Relaxed point defects in ZrAl8C7 (R-3m)

Each is one defect in a periodic cell, named by the atoms that it adds and removes. Nearby atoms may have rearranged, and its site needn't be the most stable one. Unless it was free, the lattice is the bulk crystal's, which may come from another functional.

One interstitial He atom (Al32C28HeZr4), relaxed in r2SCAN with the lattice free:
65
Lattice="-3.3476 -5.7981 0 0 11.5963 0 0 19.3272 -19.2997" pbc="T T T"
C -1.674 20.293 -17.929
C 0 23.193 -17.929
C -1.673 26.091 -17.929
C 0 28.991 -17.927
Al -1.674 18.361 -17
Al 0 21.26 -17.005
Al -1.673 24.159 -17
Al 0 27.057 -17
C -1.673 12.563 -15.072
C 0 15.461 -15.072
C -1.675 18.361 -15.072
C 0 21.26 -15.083
Al 0 17.394 -14.751
Al -1.675 14.496 -14.747
Al -1.672 20.295 -14.747
Al 0 23.191 -14.747
Al -1.682 12.558 -12.926
Al 0 15.471 -12.926
Al -1.666 18.356 -12.926
Al 0 21.26 -12.944
C -1.683 14.501 -12.572
C 0 17.394 -12.578
C -1.665 20.299 -12.572
C 0 23.182 -12.572
He 0 13.529 -11.246
Al 0 17.394 -10.657
Al -1.615 8.731 -10.64
Al 0 11.529 -10.64
Al -1.732 14.529 -10.64
C 0 9.664 -9.636
C -1.684 12.557 -9.647
C 0 15.474 -9.647
C -1.663 18.355 -9.647
Al 0 13.529 -8.659
Al -1.703 10.647 -8.645
Al -1.645 16.445 -8.645
Al 0 19.294 -8.645
C -1.673 4.832 -6.731
C 0 7.73 -6.731
C -1.674 10.63 -6.731
C 0 13.529 -6.74
Al -1.676 6.766 -6.392
Al 0 9.664 -6.4
Al -1.672 12.564 -6.392
Al 0 15.46 -6.392
Al -1.675 4.831 -4.569
Al 0 7.732 -4.569
Al -1.673 10.63 -4.569
Al 0 13.529 -4.566
C -1.674 6.765 -4.241
C 0 9.664 -4.241
C -1.674 12.563 -4.241
C 0 15.461 -4.241
Al -1.674 0.966 -2.315
Al 0 3.866 -2.315
Al -1.674 6.764 -2.315
Al 0 9.664 -2.315
C -1.674 -0.966 -1.385
C 0 1.933 -1.385
C -1.674 4.832 -1.385
C 0 7.731 -1.385
Zr -1.674 2.899 -0.008
Zr 0 5.798 -0.008
Zr -1.674 8.697 -0.008
Zr 0 11.596 -0.008
